Relaxed point defects in MgTe (Fm-3m)

Each is one defect in a periodic cell, named by the atoms that it adds and removes. Nearby atoms may have rearranged, and its site needn't be the most stable one. Unless it was free, the lattice is the bulk crystal's, which may come from another functional.

One Te vacancy (Mg27Te26, charge +1, atomic moments summing to 0.2 μB), relaxed in r2SCAN:
53
Lattice="8.9236 0 -8.9236 0 8.9236 -8.9236 8.9236 8.9236 0" pbc="T T T"
Mg 8.91 5.958 -14.869
Te 8.971 8.969 -14.873
Te 14.828 14.823 -14.89
Mg 14.886 17.832 -14.888
Te 8.924 5.945 -11.904
Mg 11.887 5.959 -11.892
Te 5.939 8.925 -11.914
Mg 8.913 8.916 -11.89
Te 11.895 8.968 -11.943
Mg 5.957 11.892 -11.897
Te 8.966 11.894 -11.939
Te 14.826 11.895 -11.94
Mg 17.833 11.897 -11.892
Te 11.893 14.821 -11.942
Mg 14.87 14.873 -11.91
Mg 11.89 17.831 -11.89
Mg 11.89 11.893 -11.704
Te 8.974 2.971 -8.895
Te 5.952 5.949 -8.929
Te 11.904 5.901 -8.891
Mg 2.986 5.959 -8.943
Mg 8.929 5.953 -8.929
Mg 5.968 8.919 -8.94
Te 8.943 8.927 -8.917
Mg 11.91 8.909 -8.941
Te 14.872 8.923 -8.929
Te 2.984 8.97 -8.893
Te 5.912 11.896 -8.892
Mg 8.917 11.896 -8.937
Te 11.906 11.896 -8.884
Mg 14.889 11.897 -8.944
Te 8.937 14.864 -8.917
Mg 8.93 17.841 -8.928
Te 5.916 2.969 -5.963
Te 2.974 5.914 -5.958
Te 8.97 5.901 -5.952
Mg 5.963 5.957 -5.964
Mg 11.898 6.125 -5.956
Mg 2.977 8.741 -5.955
Te 11.898 8.949 -5.953
Te 5.905 8.969 -5.956
Mg 6.132 11.895 -5.963
Mg 11.898 11.894 -5.955
Mg 8.741 2.973 -5.948
Mg 8.911 8.911 -5.948
Te 8.956 11.898 -5.949
Te 2.966 2.971 -3.026
Te 5.935 5.936 -2.993
Mg 8.91 5.95 -2.969
Mg 5.948 8.913 -2.982
Te 8.924 8.924 -2.987
Mg 2.987 2.974 -0.207
Mg 5.962 5.95 -0.022

One interstitial Mg atom (Mg28Te27, charge +2), loosely relaxed in r2SCAN:
55
Lattice="8.9236 0 -8.9236 0 8.9236 -8.9236 8.9236 8.9236 0" pbc="T T T"
Te 8.918 8.913 -14.87
Te 11.844 11.839 -14.938
Te 14.898 14.909 -14.9
Mg 13.382 13.345 -13.395
Te 8.961 5.948 -11.901
Mg 8.926 8.923 -11.907
Te 11.904 8.89 -11.907
Te 5.945 8.975 -11.902
Te 8.884 11.905 -11.913
Te 11.877 14.899 -11.869
Te 14.924 11.847 -11.848
Mg 6.191 6.208 -11.652
Mg 11.634 11.643 -11.624
Te 11.9 5.946 -8.966
Te 5.937 11.907 -8.965
Mg 5.959 2.964 -8.874
Te 8.922 2.967 -8.93
Te 5.948 5.944 -8.883
Mg 8.923 5.942 -8.925
Mg 2.966 5.955 -8.877
Te 2.979 8.911 -8.931
Mg 5.942 8.922 -8.923
Te 8.925 8.934 -8.923
Mg 11.906 8.923 -8.926
Te 14.868 8.914 -8.921
Mg 8.924 11.906 -8.925
Te 11.914 11.908 -8.875
Te 8.925 14.859 -8.926
Mg 8.923 17.838 -8.925
Mg 11.651 6.211 -6.2
Mg 6.217 11.627 -6.214
Mg 5.955 0.047 -5.955
Mg 8.876 2.962 -5.96
Mg 0.043 5.953 -5.96
Mg 2.963 8.874 -5.96
Mg 2.993 3 -5.93
Te 5.946 2.986 -5.94
Te 2.98 5.947 -5.941
Mg 5.929 5.931 -5.927
Te 8.886 5.943 -5.947
Te 5.942 8.879 -5.944
Mg 8.923 8.921 -5.943
Te 11.903 8.975 -5.94
Te 8.966 11.908 -5.935
Mg 2.968 0.047 -2.968
Mg 0.049 2.965 -2.968
Te 2.982 2.989 -2.981
Mg 5.933 3.002 -2.99
Mg 2.995 5.939 -2.996
Te 5.942 5.948 -2.978
Mg 8.879 5.955 -2.967
Mg 5.959 8.877 -2.964
Te 8.928 8.913 -2.98
Mg 2.967 2.964 -0.052
Mg 5.96 5.954 -0.043

Te in place of one Mg atom (Mg26Te28, charge +1, atomic moments summing to 0.5 μB), relaxed in r2SCAN:
54
Lattice="8.9236 0 -8.9236 0 8.9236 -8.9236 8.9236 8.9236 0" pbc="T T T"
Te 11.875 11.86 -14.902
Mg 14.849 11.9 -14.855
Te 14.855 14.867 -14.857
Mg 8.903 5.94 -14.837
Te 8.862 8.92 -14.769
Mg 8.9 11.904 -14.84
Mg 5.965 5.939 -11.889
Te 8.94 5.924 -11.873
Te 5.995 8.925 -11.864
Te 11.896 8.924 -11.902
Mg 5.963 11.911 -11.892
Te 8.938 11.928 -11.877
Mg 11.924 11.899 -11.927
Te 14.896 11.865 -11.881
Te 11.921 14.867 -11.922
Mg 8.941 8.924 -11.84
Mg 3.02 5.941 -8.95
Te 3.103 8.919 -8.992
Mg 3.016 11.902 -8.953
Te 8.921 2.948 -8.933
Te 5.986 5.923 -8.914
Te 11.871 5.919 -8.94
Mg 14.836 5.946 -8.903
Mg 8.929 6.023 -8.927
Mg 6.022 8.924 -8.914
Te 8.929 8.925 -8.931
Mg 11.835 8.924 -8.942
Te 14.749 8.929 -8.867
Mg 8.925 11.828 -8.931
Te 5.982 11.93 -8.916
Te 11.868 11.925 -8.941
Mg 14.833 11.906 -8.906
Te 8.93 14.9 -8.925
Te 8.913 5.919 -5.981
Mg 11.889 5.936 -5.965
Te 2.954 5.982 -5.976
Mg 2.975 8.921 -5.957
Te 5.955 8.923 -5.952
Mg 8.911 8.923 -6.021
Te 11.857 8.923 -5.992
Te 8.911 11.924 -5.985
Mg 11.887 11.908 -5.967
Te 5.931 2.979 -5.935
Mg 5.927 5.947 -5.928
Mg 14.819 8.924 -5.901
Te 8.989 8.928 -3.089
Mg 3.034 0 -3.033
Te 2.997 2.981 -2.999
Mg 3.003 5.948 -3.001
Mg 8.951 5.943 -3.017
Te 5.976 5.987 -2.953
Mg 5.952 8.926 -2.974
Mg 8.949 11.908 -3.021
Te 0.002 0.001 -0.004

Mg in place of one Te atom (Mg28Te26, charge +2), loosely relaxed in r2SCAN:
54
Lattice="8.9236 0 -8.9236 0 8.9236 -8.9236 8.9236 8.9236 0" pbc="T T T"
Mg 8.921 5.953 -14.865
Te 8.981 8.982 -14.865
Mg 11.891 11.869 -14.889
Te 14.828 14.824 -14.883
Mg 8.905 2.977 -11.881
Mg 5.953 5.958 -11.896
Te 8.921 5.951 -11.898
Mg 11.889 5.952 -11.896
Te 5.937 8.927 -11.916
Mg 8.906 8.914 -11.874
Te 11.897 8.976 -11.944
Te 8.962 11.899 -11.93
Te 14.82 11.904 -11.947
Te 11.896 14.824 -11.941
Mg 11.892 17.841 -11.893
Mg 11.892 11.902 -11.61
Mg 5.967 2.979 -8.942
Te 8.982 2.978 -8.866
Te 5.954 5.949 -8.924
Te 11.905 5.903 -8.88
Mg 2.989 5.954 -8.932
Mg 8.922 5.962 -8.931
Mg 5.976 8.912 -8.945
Te 8.947 8.932 -8.903
Mg 11.914 8.924 -8.928
Te 14.879 8.933 -8.921
Te 2.984 8.977 -8.872
Te 5.921 11.898 -8.891
Mg 8.938 11.903 -8.917
Te 11.911 11.899 -8.86
Te 8.945 14.872 -8.907
Te 5.882 2.97 -5.964
Te 2.974 5.875 -5.955
Mg 5.953 5.947 -5.961
Mg 14.879 8.921 -5.958
Te 5.9 8.974 -5.952
Te 11.901 8.982 -5.951
Mg 6.237 11.901 -5.953
Mg 11.898 11.889 -5.959
Mg 8.63 2.981 -5.938
Te 8.972 5.9 -5.946
Mg 11.9 6.228 -5.947
Mg 2.978 8.619 -5.945
Mg 8.924 8.922 -5.938
Te 8.992 11.897 -5.941
Te 2.963 2.971 -3.057
Mg 5.943 2.973 -2.985
Te 5.931 5.942 -2.998
Mg 8.906 5.962 -2.954
Mg 5.957 8.917 -2.966
Te 8.925 8.929 -2.974
Mg 2.987 2.981 -0.305
Mg 5.974 5.965 -0.025
Mg 8.925 8.921 -0.004

Mg in place of one Te atom (Mg28Te26, charge +1, atomic moments summing to 0.3 μB), loosely relaxed in r2SCAN:
54
Lattice="8.9236 0 -8.9236 0 8.9236 -8.9236 8.9236 8.9236 0" pbc="T T T"
Mg 8.908 5.958 -14.861
Te 8.971 8.927 -14.863
Mg 11.902 11.884 -14.888
Te 14.837 14.874 -14.884
Mg 14.892 17.837 -14.884
Mg 8.889 2.976 -11.862
Te 8.927 5.958 -11.899
Mg 11.887 5.954 -11.885
Mg 2.964 8.916 -11.879
Te 5.935 8.934 -11.911
Mg 8.911 8.916 -11.881
Te 11.896 8.932 -11.949
Te 8.971 11.899 -11.947
Te 14.887 11.897 -11.889
Te 11.892 14.88 -11.939
Mg 14.873 14.869 -11.903
Mg 11.95 11.91 -11.729
Mg 5.99 2.977 -8.963
Te 8.918 2.979 -8.935
Mg 8.927 5.947 -8.927
Te 11.905 5.944 -8.878
Mg 2.988 5.962 -8.944
Te 5.953 5.962 -8.927
Mg 0.01 8.932 -8.921
Te 2.987 8.925 -8.883
Mg 5.966 8.919 -8.938
Te 8.946 8.936 -8.903
Mg 11.917 8.918 -8.939
Te 14.883 8.914 -8.927
Te 5.905 11.898 -8.876
Mg 8.929 11.901 -8.919
Te 11.919 11.9 -8.906
Te 8.94 14.865 -8.909
Te 5.927 2.97 -5.972
Mg 8.744 2.971 -5.998
Te 2.972 5.864 -5.952
Mg 5.963 5.955 -5.963
Mg 2.972 8.639 -5.957
Te 5.9 8.936 -5.955
Mg 11.896 11.891 -5.953
Te 8.975 5.943 -5.945
Mg 11.909 6.215 -5.944
Mg 8.912 8.921 -5.933
Te 11.9 8.996 -5.948
Mg 6.128 11.909 -5.901
Te 8.943 11.901 -5.929
Te 2.954 2.971 -2.999
Mg 5.945 2.974 -2.978
Te 5.933 5.936 -2.991
Mg 8.912 5.96 -2.959
Mg 5.953 8.927 -2.975
Te 8.924 8.917 -2.972
Mg 2.93 2.971 -0.185
Mg 5.965 5.956 -0.015

One Te vacancy (Mg64Te63, charge +2), relaxed in r2SCAN:
127
Lattice="-11.8981 0 11.8981 0 11.8981 11.8981 -11.8981 11.8981 0" pbc="T T T"
Te -3.072 2.975 2.968
Mg -0.296 2.974 2.978
Te -5.952 5.945 2.973
Mg -2.994 5.959 2.972
Te -8.923 8.823 2.974
Mg -5.938 8.903 2.971
Mg -8.923 11.599 2.974
Te -11.831 11.963 2.976
Te -5.952 2.974 5.945
Te -8.924 5.945 5.944
Mg -5.955 5.945 5.942
Te -2.972 5.942 5.94
Te -11.892 8.926 5.942
Te -5.957 8.927 5.939
Te -14.87 11.904 5.94
Te -8.925 11.962 5.883
Te -11.836 14.872 5.887
Mg -2.996 2.974 5.957
Mg -0.015 5.963 5.963
Mg -14.875 8.923 5.953
Mg -8.925 8.903 5.959
Mg -2.977 8.923 5.953
Mg -11.912 11.884 5.964
Mg -5.94 11.887 5.957
Mg -8.928 14.872 6.246
Te -8.927 2.975 8.822
Mg -5.938 2.974 8.901
Te -11.891 5.939 8.928
Te -5.957 5.943 8.925
Mg -14.872 5.953 8.922
Mg -8.924 5.959 8.903
Mg -2.974 5.954 8.922
Mg -17.842 8.922 8.919
Te -14.872 8.923 8.923
Mg -11.902 8.923 8.925
Te -8.923 8.923 8.923
Mg -5.944 8.923 8.92
Te -2.974 8.924 8.923
Mg -0.004 8.924 8.925
Te -17.854 11.903 8.925
Mg -14.872 11.893 8.923
Te -11.889 11.904 8.921
Mg -8.922 11.887 8.943
Te -5.955 11.906 8.918
Mg -2.974 11.894 8.923
Te -14.872 14.873 8.923
Mg -11.907 14.872 8.944
Mg -5.938 14.872 8.939
Te -11.889 17.841 8.92
Mg -8.922 17.857 8.942
Te -8.918 14.872 9.022
Mg -8.918 2.974 11.598
Te -14.867 5.94 11.904
Mg -11.906 5.959 11.888
Mg -5.933 5.963 11.882
Te -17.853 8.926 11.904
Mg -14.869 8.924 11.893
Te -11.889 8.92 11.906
Mg -8.921 8.943 11.887
Te -5.955 8.921 11.903
Mg -2.971 8.924 11.893
Mg -17.831 11.883 11.882
Te -14.874 11.904 11.906
Mg -11.891 11.902 11.903
Te -8.922 11.902 11.902
Mg -5.95 11.903 11.899
Te -2.968 11.908 11.905
Mg -0.008 11.888 11.888
Mg -14.851 14.873 11.887
Te -11.894 14.873 11.901
Mg -8.921 14.873 11.944
Te -5.952 14.872 11.902
Mg -2.99 14.873 11.886
Te -14.874 17.841 11.905
Mg -11.892 17.844 11.903
Te -8.922 17.844 11.901
Mg -5.951 17.842 11.899
Te -11.889 20.825 11.906
Mg -8.921 20.802 11.887
Te -11.821 2.974 11.973
Te -8.92 5.882 11.964
Te -20.819 11.963 11.962
Te -17.907 14.872 11.957
Te -11.831 5.883 14.874
Mg -8.923 6.246 14.872
Te -14.872 8.924 14.872
Mg -11.908 8.943 14.874
Mg -5.938 8.942 14.869
Te -8.924 9.022 14.871
Mg -14.852 11.887 14.873
Te -11.894 11.902 14.873
Mg -8.923 11.944 14.873
Te -5.952 11.902 14.871
Mg -2.993 11.887 14.871
Te -17.915 11.964 14.869
Mg -17.55 14.872 14.866
Te -14.774 14.872 14.876
Mg -11.851 14.873 14.873
Te -8.923 14.872 14.872
Mg -5.995 14.872 14.87
Te -17.913 17.781 14.869
Te -11.894 17.844 14.873
Mg -8.924 17.8 14.872
Mg -14.853 17.857 14.872
Te -14.872 20.822 14.872
Mg -11.908 20.802 14.874
Te -11.892 8.921 17.84
Te -14.878 11.908 17.839
Mg -11.895 11.903 17.844
Te -8.924 11.901 17.843
Mg -5.954 11.9 17.84
Te -17.923 14.872 17.77
Te -11.894 14.873 17.842
Mg -8.925 14.872 17.799
Te -20.824 17.782 17.781
Te -14.878 17.837 17.839
Mg -11.896 17.842 17.844
Te -17.856 20.817 17.837
Mg -8.925 8.942 17.857
Mg -14.855 14.872 17.857
Mg -17.838 17.857 17.854
Te -11.891 11.907 20.826
Mg -8.924 11.887 20.802
Te -14.872 14.872 20.821
Mg -11.908 14.872 20.803
Te -17.855 17.837 20.815
Te -20.821 20.821 20.821

Te in place of one Mg atom (Mg63Te65, charge +2), relaxed in r2SCAN:
128
Lattice="-11.8981 0 11.8981 0 11.8981 11.8981 -11.8981 11.8981 0" pbc="T T T"
Te -0.001 0 0.001
Mg -3.017 3.016 0.004
Mg -5.95 5.949 0
Mg -3.02 0 3.02
Mg -5.956 2.981 2.982
Te -2.969 2.967 2.969
Mg -0.005 3.016 3.017
Mg -8.92 5.946 2.98
Te -5.95 5.948 2.968
Mg -2.985 5.952 2.984
Te -8.934 8.932 2.964
Mg -5.951 8.916 2.981
Te -11.905 11.898 2.99
Mg -8.886 11.898 3.014
Mg -5.95 0 5.949
Mg -8.916 2.981 5.943
Te -5.95 2.971 5.949
Mg -11.899 5.949 5.949
Te -8.931 5.948 5.948
Mg -5.95 5.947 5.949
Te -2.969 5.949 5.95
Mg -0.001 5.949 5.95
Te -11.898 8.938 5.948
Mg -8.917 8.915 5.948
Te -5.949 8.932 5.949
Te -8.94 11.898 5.944
Mg -5.95 11.898 5.949
Te -11.899 14.857 5.948
Mg -2.983 2.981 5.955
Mg -2.981 8.916 5.951
Te -14.858 11.898 5.952
Mg -11.899 11.898 6.114
Mg -8.879 0 8.878
Mg -11.894 3.016 8.882
Te -8.93 2.967 8.93
Mg -5.944 2.981 8.916
Te -11.898 5.948 8.938
Te -5.949 5.949 8.93
Mg -2.98 5.947 8.919
Mg -8.914 5.952 8.914
Te -14.867 8.927 8.93
Mg -11.894 8.924 8.924
Te -8.926 8.928 8.926
Mg -5.948 8.916 8.917
Te -2.964 8.932 8.934
Te -17.845 11.898 8.94
Mg -14.87 11.898 8.927
Mg -8.92 11.898 8.92
Te -5.944 11.898 8.939
Mg -3.014 11.898 8.885
Te -14.868 14.869 8.929
Mg -11.896 14.873 8.923
Te -8.927 14.868 8.926
Te -11.897 17.848 8.939
Te -11.895 11.898 8.964
Te -11.898 2.99 11.899
Mg -8.882 3.017 11.894
Te -14.858 5.948 11.899
Te -8.941 5.948 11.897
Mg -5.95 5.949 11.898
Mg -11.899 6.115 11.898
Te -17.848 8.939 11.898
Mg -14.873 8.924 11.902
Mg -8.924 8.923 11.895
Te -5.949 8.939 11.899
Te -11.899 8.964 11.899
Te -20.808 11.898 11.892
Mg -17.683 11.898 11.898
Te -14.833 11.898 11.902
Mg -11.899 11.898 11.898
Te -8.964 11.898 11.895
Mg -6.114 11.898 11.898
Te -2.99 11.897 11.904
Te -11.899 14.832 11.898
Te -17.849 14.856 11.898
Mg -14.874 14.873 11.901
Mg -8.925 14.872 11.894
Te -5.949 14.858 11.898
Mg -11.899 17.681 11.899
Te -14.858 17.848 11.899
Te -8.94 17.847 11.897
Mg -14.915 20.779 11.903
Te -11.899 20.805 11.897
Te -11.903 11.898 14.832
Te -11.9 5.948 14.858
Te -14.871 8.928 14.871
Mg -11.902 8.923 14.874
Te -8.93 8.927 14.867
Te -17.853 11.898 14.858
Mg -14.878 11.898 14.877
Mg -8.928 11.897 14.87
Te -5.953 11.898 14.856
Te -20.833 14.863 14.862
Mg -17.85 14.88 14.879
Te -14.871 14.868 14.871
Mg -11.903 14.872 14.873
Te -8.93 14.869 14.867
Mg -20.818 17.849 14.878
Te -17.849 17.847 14.867
Mg -14.883 17.844 14.882
Te -11.9 17.848 14.858
Mg -17.854 20.815 14.881
Te -14.867 20.829 14.867
Mg -11.903 20.78 14.915
Mg -11.899 11.898 17.682
Te -11.899 8.939 17.848
Te -8.941 11.898 17.844
Mg -20.816 14.88 17.846
Te -17.848 14.864 17.847
Mg -14.88 14.88 17.848
Te -11.899 14.858 17.848
Te -20.829 17.847 17.847
Mg -17.848 17.848 17.847
Te -14.866 17.848 17.848
Mg -20.814 20.815 17.842
Te -17.848 20.825 17.847
Te -14.858 11.898 17.853
Mg -14.881 20.815 17.854
Te -11.893 11.897 20.807
Mg -17.847 14.88 20.815
Te -14.863 14.864 20.832
Mg -20.813 17.844 20.812
Te -17.847 17.848 20.829
Mg -14.878 17.849 20.817
Mg -23.792 20.779 20.78
Te -20.828 20.829 20.828
Mg -17.841 20.815 20.814
Mg -20.78 20.779 23.792

One Mg vacancy (Mg63Te64, charge -2), relaxed in r2SCAN:
127
Lattice="-11.8981 0 11.8981 0 11.8981 11.8981 -11.8981 11.8981 0" pbc="T T T"
Mg -2.91 2.91 0
Mg -5.949 5.949 -0.001
Mg -8.988 8.987 0
Mg 0.001 2.911 2.912
Mg -11.899 8.988 2.911
Mg -8.988 11.898 2.911
Te -2.984 2.984 2.982
Te -5.951 5.951 2.984
Te -8.916 8.916 2.983
Te -11.901 11.898 3.058
Mg -5.95 0 5.948
Te -5.949 2.986 5.949
Mg -11.899 5.949 5.949
Mg -5.95 5.95 5.949
Mg -0.001 5.949 5.95
Te -8.914 5.951 5.948
Te -2.987 5.95 5.95
Mg -14.867 8.93 5.942
Te -11.9 8.903 5.947
Mg -8.932 8.931 5.942
Te -5.95 8.914 5.949
Te -14.893 11.898 5.945
Mg -11.9 11.899 5.912
Te -8.903 11.898 5.948
Mg -5.95 11.898 5.948
Mg -14.866 14.866 5.942
Te -11.899 14.894 5.948
Mg -8.931 14.865 5.942
Te -8.915 2.985 8.914
Mg -14.867 5.942 8.93
Te -11.899 5.948 8.904
Mg -8.931 5.943 8.93
Te -5.949 5.951 8.913
Mg -17.855 8.93 8.93
Te -14.874 8.922 8.923
Mg -11.899 8.91 8.91
Te -8.922 8.923 8.921
Mg -5.943 8.931 8.93
Te -2.984 8.916 8.915
Te -17.851 11.898 8.903
Mg -14.89 11.898 8.906
Te -11.901 11.899 8.917
Mg -8.912 11.898 8.91
Te -5.95 11.898 8.901
Mg -17.854 14.867 8.93
Te -14.873 14.874 8.923
Mg -11.899 14.888 8.91
Te -8.922 14.874 8.922
Mg -5.943 14.866 8.931
Te -11.899 17.849 8.904
Mg -14.867 17.854 8.93
Mg -8.931 17.854 8.931
Mg -8.989 0 8.987
Mg -11.899 2.912 8.988
Mg -0.002 8.988 8.988
Mg -2.913 11.898 8.985
Mg -8.986 2.912 11.898
Te -11.898 3.056 11.899
Te -14.893 5.947 11.898
Mg -11.898 5.911 11.899
Te -8.903 5.948 11.898
Mg -5.949 5.949 11.898
Te -17.849 8.903 11.898
Mg -14.888 8.909 11.898
Te -11.899 8.917 11.898
Mg -8.91 8.91 11.898
Te -5.948 8.903 11.898
Mg -2.912 8.986 11.897
Te -20.742 11.898 11.895
Mg -17.886 11.898 11.897
Te -14.88 11.898 11.896
Mg -11.899 11.898 11.898
Te -8.919 11.898 11.899
Mg -5.912 11.898 11.898
Te -3.056 11.898 11.899
Te -17.849 14.893 11.898
Mg -14.887 14.887 11.898
Te -11.898 14.879 11.898
Mg -8.909 14.887 11.898
Te -5.948 14.893 11.898
Te -14.893 17.849 11.898
Te -8.904 17.848 11.898
Mg -11.899 17.886 11.898
Te -11.898 20.741 11.899
Mg -2.911 11.897 14.807
Mg -14.866 5.942 14.866
Te -11.898 5.947 14.893
Mg -8.931 5.942 14.866
Mg -17.855 8.931 14.865
Te -14.875 8.923 14.874
Mg -11.899 8.909 14.888
Te -8.924 8.922 14.873
Mg -5.943 8.929 14.866
Te -17.849 11.898 14.893
Mg -14.887 11.898 14.884
Te -11.897 11.898 14.878
Mg -8.908 11.898 14.888
Te -5.946 11.898 14.891
Te -20.813 14.88 14.881
Mg -17.854 14.865 14.866
Te -14.875 14.873 14.875
Mg -11.898 14.887 14.888
Te -8.924 14.874 14.873
Mg -5.942 14.866 14.866
Te -17.848 17.845 14.883
Te -11.898 17.849 14.893
Mg -14.866 17.853 14.866
Mg -8.931 17.854 14.866
Te -14.882 20.811 14.881
Te -11.898 8.903 17.849
Te -14.895 11.898 17.847
Te -17.847 14.883 17.847
Te -11.898 14.894 17.849
Te -20.812 17.846 17.847
Mg -17.848 17.847 17.847
Te -14.884 17.845 17.848
Te -17.848 20.81 17.847
Mg -14.867 8.931 17.854
Mg -8.931 8.93 17.854
Mg -11.899 11.898 17.883
Te -8.905 11.898 17.85
Mg -14.866 14.865 17.854
Mg -8.931 14.866 17.854
Te -11.897 11.899 20.738
Te -14.882 14.881 20.813
Te -17.847 17.846 20.811
Te -20.814 20.812 20.813
